Computed properties of Mg2Cu3P (R-3m)

This crystal was built from Mg2Ni3As (R-3m; itself a constructed crystal) by replacing Ni by Cu, then replacing As by P.

Method
The geometry is from r2SCAN (our DFT code, 500 eV cutoff) under symmetry constraints. Values from the hybrid HSE06 (our DFT code), PBEsol (our DFT code) and the machine-learned potential MACE-MPA-0 follow a separate relaxation.

Computing times, on virtual CPUs of a shared AMD EPYC server
Method | k-points | One run
r2SCAN (our DFT code) | 10×10×10 | 52 s on 1 CPU
PBEsol (our DFT code) | 10×10×10 | 36 s on 1 CPU
r2SCAN-L (VASP) | 10×10×10 | not given
r2SCAN+D3(BJ)-ATM (our DFT code) | 10×10×10 | 29 s on 1 CPU
HISS (our DFT code) | 8×8×8 | 43 s on 6 CPUs
HSE06 (our DFT code) | 8×8×8 | 40 s on 6 CPUs
MACE-MPA-0 | n/a | under 1 s on 1 CPU
One run is the wall time to compute the 6-atom cell from scratch, at fixed geometry with those k-points, plus any analysis of its bands, orbitals and charges, which differs between methods.

The formation energy's elemental references include orthorhombic P. HSE06 tends to make a metal's bands too wide and its moments too large, so a GGA is often nearer to measurement. The density of states is a broadened average over interpolated bands, and can be 20% or more from the value at the Fermi level itself.

Structure
data_Mg2Cu3P
_symmetry_space_group_name_H-M 'R-3m'
_symmetry_Int_Tables_number 166
_cell_length_a 4.971
_cell_length_b 4.971
_cell_length_c 11.7
_cell_angle_alpha 90
_cell_angle_beta 90
_cell_angle_gamma 120
loop_
_atom_site_label
_atom_site_fract_x
_atom_site_fract_y
_atom_site_fract_z
Mg1 0 0 0.3751
Cu1 0 0.5 0.5
P1 0 0 0

Stability
At 0 K, r2SCAN finds no imaginary vibration at the zone centre.

Properties
Property | r2SCAN | HSE06 | PBEsol | MACE-MPA-0
Formation energy (eV/atom) | −0.206 | −0.194 | −0.227 | −0.194
Volume per atom (Å³) | 13.91 | 14.31 | 13.78 | 14.54
Bulk modulus (GPa) | n/a | n/a | 105 | 88
Density of states at E_F (states/eV per atom) | 0.24 | 0.24 | 0.26 | n/a
Shear modulus (GPa) | n/a | n/a | 59 | 42
Debye temperature from elasticity (K) | n/a | n/a | 454 | 389
Highest phonon at Γ (cm⁻¹) | 328 | 322 | 336 | 323

It has no band gap in r2SCAN. It has none in HISS or HSE06 either.